Relaxed crystal structures

NaTbP2S6 (P-1), relaxed in r2SCAN:
{"group": "P-1", "cell": {"a": 6.945, "b": 7.171, "c": 9.165, "alpha": 87.12, "beta": 87.93, "gamma": 87.78}, "sites": [["Na", "2i", 0.0302, 0.1015, 0.223], ["Tb", "2i", 0.4789, 0.6186, 0.2484], ["P", "2i", 0.1474, 0.5393, 0.5289], ["P", "2i", 0.4344, 0.8925, 0.9356], ["S", "2i", 0.1456, 0.5346, 0.7497], ["S", "2i", 0.1957, 0.7889, 0.4285], ["S", "2i", 0.2068, 0.8008, 0.0599], ["S", "2i", 0.3327, 0.3368, 0.4525], ["S", "2i", 0.3574, 0.3168, 0.0618], ["S", "2i", 0.3724, 0.0181, 0.7412]]}

NaScP2S6 (P-31c), relaxed in r2SCAN:
{"group": "P-31c", "cell": {"a": 6.298, "c": 13.481}, "sites": [["Na", "2d", "2/3", "1/3", 0.25], ["Sc", "2a", 0, 0, 0.25], ["P", "4f", "1/3", "2/3", 0.1684], ["S", "12i", 0.2951, 0.3389, 0.1268]]}

KBiP2S6 (P21), relaxed in r2SCAN:
{"group": "P2_1", "cell": {"a": 6.689, "b": 7.558, "c": 9.932, "beta": 92.1}, "sites": [["K", "2a", 0.1976, 0, 0.0026], ["Bi", "2a", 0.2929, 0.7396, 0.4847], ["P", "2a", 0.1873, 0.2886, 0.328], ["P", "2a", 0.2982, 0.511, 0.201], ["S", "2a", 0.0738, 0.7029, 0.7523], ["S", "2a", 0.0905, 0.702, 0.2289], ["S", "2a", 0.155, 0.4019, 0.5153], ["S", "2a", 0.3272, 0.4268, 0.0154], ["S", "2a", 0.4071, 0.0998, 0.3288], ["S", "2a", 0.4489, 0.0887, 0.6903]]}

CuAlP2S6 (P21/c), relaxed in r2SCAN:
{"group": "P2_1/c", "cell": {"a": 5.976, "b": 10.366, "c": 13.534, "beta": 97.87}, "sites": [["Cu", "4e", 0.22, 0.1684, 0.1396], ["Al", "4e", 0.2416, 0.5015, 0.2471], ["P", "4e", 0.219, 0.668, 0.6722], ["P", "4e", 0.2678, 0.6625, 0.8351], ["S", "4e", 0.0983, 0.5066, 0.8724], ["S", "4e", 0.1175, 0.1505, 0.8659], ["S", "4e", 0.1522, 0.6589, 0.3748], ["S", "4e", 0.3597, 0.665, 0.1358], ["S", "4e", 0.3868, 0.1445, 0.6238], ["S", "4e", 0.4074, 0.5131, 0.6319]]}
